Relaxed structures: Fm-3m Pb(100) on Pnma SrRuO3(101)

5 cells of Pb(100) on 1 of SrRuO3(101), with [031] along [010]; the film is strained by +0.0% and +0.0% in the plane and +0.1% along its normal. The learned potential PET-MAD placed the film on the substrate, for up to three pairs of terminations. DFT then relaxed up to 6 Å on each side of the interface, with the rest of the substrate held and the rest of the film rigid, and the same atoms of each slab alone.

The interface (36 O, 25 Pb, 12 Ru and 12 Sr atoms), relaxed in r2SCAN+rVV10:
85
Lattice="7.8481 0 0 0 7.8487 0 0 0 35.84" pbc="T T F"
Sr 5.886 1.972 6.759
Sr 5.886 5.922 6.785
O 4.149 0.164 6.859
O 7.623 0.164 6.859
O 0.225 3.631 6.86
O 3.699 3.631 6.86
Sr 1.962 5.722 6.934
Sr 1.962 1.823 6.96
O 5.886 3.64 8.619
O 4.149 5.834 8.593
O 7.623 5.834 8.593
O 1.962 7.593 8.591
Ru 0 3.873 8.822
Ru 3.924 3.873 8.822
Ru 0 7.797 8.822
Ru 3.924 7.797 8.822
O 1.962 4.105 9.024
O 5.886 0.152 9.053
O 0.225 1.911 9.051
O 3.699 1.911 9.051
Sr 5.886 2.023 10.709
Sr 5.886 5.922 10.683
O 4.149 4.114 10.783
O 7.623 4.114 10.783
O 0.225 7.581 10.785
O 3.699 7.581 10.785
Sr 1.962 1.823 10.859
Sr 1.962 5.774 10.885
O 4.133 1.933 12.479
O 7.637 1.934 12.484
O 1.961 3.717 12.531
O 5.886 7.602 12.52
Ru 3.93 3.886 12.764
Ru 7.84 3.888 12.762
Ru 3.928 7.832 12.77
Ru 7.845 7.832 12.77
O 5.885 4.107 12.95
O 1.963 0.228 12.97
O 0.216 5.861 12.972
O 3.708 5.86 12.976
O 4.175 0.221 14.662
O 7.596 0.213 14.664
Sr 5.889 2.051 14.744
O 0.119 3.625 14.659
O 3.803 3.614 14.66
Sr 5.887 5.988 14.703
Sr 1.96 5.767 14.839
Sr 1.96 1.896 14.951
O 4.048 5.84 16.387
O 7.721 5.858 16.409
O 1.972 7.715 16.465
O 1.952 3.99 16.675
O 5.875 3.681 16.826
Ru 0.004 3.937 16.876
Ru 3.897 3.924 16.88
Ru 0.031 7.781 16.857
Ru 3.909 7.759 16.861
O 5.891 0.138 17.017
O 0.066 1.931 17.076
O 3.849 1.911 17.107
Pb 5.884 1.958 18.479
Pb 4.289 5.838 19.036
Pb 7.463 5.796 19.04
Pb 1.923 0.274 19.061
Pb 1.971 3.481 19.126
Pb 1.994 5.859 21.706
Pb 0.388 1.182 21.918
Pb 3.644 2.692 21.927
Pb 6.701 4.242 21.905
Pb 5.177 7.485 21.881
Pb 2.793 0.367 24.119
Pb 5.933 1.937 24.119
Pb 1.224 3.507 24.119
Pb 4.363 5.077 24.119
Pb 7.502 6.646 24.119
Pb 0.439 1.149 26.68
Pb 3.579 2.719 26.68
Pb 6.718 4.289 26.68
Pb 2.009 5.859 26.68
Pb 5.148 7.428 26.68
Pb 2.794 0.364 29.049
Pb 5.934 1.934 29.049
Pb 1.225 3.504 29.049
Pb 4.364 5.074 29.049
Pb 7.503 6.643 29.049

The strained slab of Fm-3m Pb(100) alone (25 Pb atoms), relaxed in r2SCAN+rVV10:
25
Lattice="7.8481 0 0 0 7.8487 0 0 0 23.04" pbc="T T F"
Pb 2.802 0.42 6.835
Pb 5.936 1.98 6.838
Pb 1.231 3.56 6.839
Pb 4.359 5.13 6.838
Pb 7.505 6.703 6.838
Pb 0.447 1.205 9.099
Pb 3.584 2.772 9.1
Pb 6.719 4.341 9.094
Pb 2.009 5.917 9.1
Pb 5.15 7.479 9.102
Pb 2.796 0.42 11.51
Pb 5.936 1.99 11.51
Pb 1.227 3.56 11.51
Pb 4.366 5.13 11.51
Pb 7.505 6.699 11.51
Pb 0.442 1.202 14.072
Pb 3.582 2.772 14.072
Pb 6.721 4.342 14.072
Pb 2.012 5.912 14.072
Pb 5.151 7.481 14.072
Pb 2.797 0.417 16.441
Pb 5.937 1.987 16.441
Pb 1.228 3.557 16.441
Pb 4.367 5.126 16.441
Pb 7.506 6.696 16.441

The interface (36 O, 25 Pb, 12 Ru and 12 Sr atoms), relaxed in r2SCAN+rVV10:
85
Lattice="7.8481 0 0 0 7.8487 0 0 0 38.4" pbc="T T F"
O 4.149 1.884 7.664
O 7.623 1.884 7.664
O 1.962 3.643 7.662
O 5.886 7.539 7.691
Ru 0 3.847 7.893
Ru 3.924 3.847 7.893
Ru 0 7.771 7.893
Ru 3.924 7.771 7.893
O 1.962 0.155 8.096
O 5.886 4.051 8.124
O 0.225 5.81 8.122
O 3.699 5.81 8.122
Sr 5.886 1.972 9.755
Sr 5.886 5.922 9.781
O 4.149 0.164 9.855
O 7.623 0.164 9.855
O 0.225 3.631 9.856
O 3.699 3.631 9.856
Sr 1.962 5.722 9.93
Sr 1.962 1.823 9.956
O 5.886 3.64 11.615
O 4.149 5.834 11.589
O 7.623 5.834 11.589
O 1.962 7.593 11.586
Ru 0 3.873 11.817
Ru 3.924 3.873 11.817
Ru 0 7.797 11.817
Ru 3.924 7.797 11.817
O 5.886 0.152 12.049
O 0.225 1.911 12.046
O 3.699 1.911 12.046
O 1.962 4.105 12.02
Sr 5.882 2.013 13.719
Sr 5.879 5.907 13.7
Sr 1.964 1.848 13.847
O 4.105 4.076 13.758
O 7.662 4.071 13.753
O 0.191 7.625 13.755
O 3.72 7.612 13.772
Sr 1.963 5.799 13.867
O 4.161 1.943 15.604
O 7.609 1.945 15.603
O 1.954 3.673 15.612
O 5.886 7.59 15.604
Ru 3.917 3.898 15.796
Ru 7.836 3.908 15.781
Ru 3.923 7.83 15.797
Ru 7.841 7.834 15.791
O 1.957 0.217 15.924
O 5.877 4.147 15.915
O 0.24 5.869 15.923
O 3.686 5.863 15.947
Sr 5.876 2.034 17.57
Sr 5.932 5.997 17.601
O 7.691 0.103 17.726
Sr 1.883 1.97 17.663
O 0.104 3.807 17.729
O 3.772 3.771 17.731
Sr 1.965 5.744 17.706
O 4.075 0.09 17.829
Pb 3.931 0.226 20.263
Pb 6.923 1.819 21.044
Pb 2.469 3.392 21.016
Pb 0.805 6.836 20.996
Pb 5.32 5.115 21.052
Pb 7.818 4.308 23.049
Pb 1.569 1.177 23.226
Pb 4.678 2.659 23.233
Pb 3.042 5.907 23.202
Pb 6.171 7.396 23.216
Pb 3.872 0.361 25.543
Pb 7.012 1.93 25.543
Pb 2.303 3.5 25.543
Pb 5.442 5.07 25.543
Pb 0.733 6.64 25.543
Pb 1.518 1.143 28.105
Pb 4.657 2.712 28.105
Pb 7.797 4.282 28.105
Pb 3.088 5.852 28.105
Pb 6.227 7.422 28.105
Pb 3.873 0.358 30.474
Pb 7.013 1.927 30.474
Pb 2.304 3.497 30.474
Pb 5.443 5.067 30.474
Pb 0.734 6.636 30.474

The slab of Pnma SrRuO3(101) alone (36 O, 12 Ru and 12 Sr atoms), relaxed in r2SCAN+rVV10:
60
Lattice="7.8481 0 0 0 7.8487 0 0 0 24" pbc="T T F"
O 4.149 1.884 6.931
O 7.623 1.884 6.931
O 1.962 3.643 6.929
O 5.886 7.539 6.957
Ru 0 3.847 7.16
Ru 3.924 3.847 7.16
Ru 0 7.771 7.16
Ru 3.924 7.771 7.16
O 1.962 0.155 7.362
O 5.886 4.051 7.391
O 0.225 5.81 7.389
O 3.699 5.81 7.389
Sr 5.886 1.972 9.021
Sr 5.886 5.922 9.047
O 4.149 0.164 9.121
O 7.623 0.164 9.121
O 0.225 3.631 9.123
O 3.699 3.631 9.123
Sr 1.962 1.823 9.223
Sr 1.962 5.722 9.197
O 5.886 3.64 10.882
O 4.149 5.834 10.855
O 7.623 5.834 10.855
O 1.962 7.593 10.853
Ru 0 3.873 11.084
Ru 3.924 3.873 11.084
Ru 0 7.797 11.084
Ru 3.924 7.797 11.084
O 5.886 0.152 11.315
O 0.225 1.911 11.313
O 3.699 1.911 11.313
O 1.962 4.105 11.287
Sr 5.886 5.906 12.945
Sr 5.886 2.018 12.974
O 4.12 4.075 13.03
O 7.652 4.074 13.029
O 0.204 7.616 13.024
O 3.72 7.616 13.024
Sr 1.962 1.844 13.098
Sr 1.962 5.792 13.114
O 4.149 1.933 14.877
O 7.622 1.933 14.878
O 1.962 3.67 14.88
O 5.886 7.596 14.859
Ru 3.93 3.893 15.057
Ru 7.842 3.893 15.057
Ru 3.925 7.824 15.051
Ru 7.846 7.824 15.051
O 1.962 0.182 15.187
O 5.886 4.109 15.21
O 0.218 5.856 15.187
O 3.706 5.856 15.188
Sr 1.962 1.982 16.847
Sr 5.886 1.966 16.776
Sr 5.886 6.002 16.794
Sr 1.961 5.786 16.877
O 4.071 0.072 17.035
O 7.701 0.071 17.035
O 0.143 3.793 17.042
O 3.782 3.793 17.042
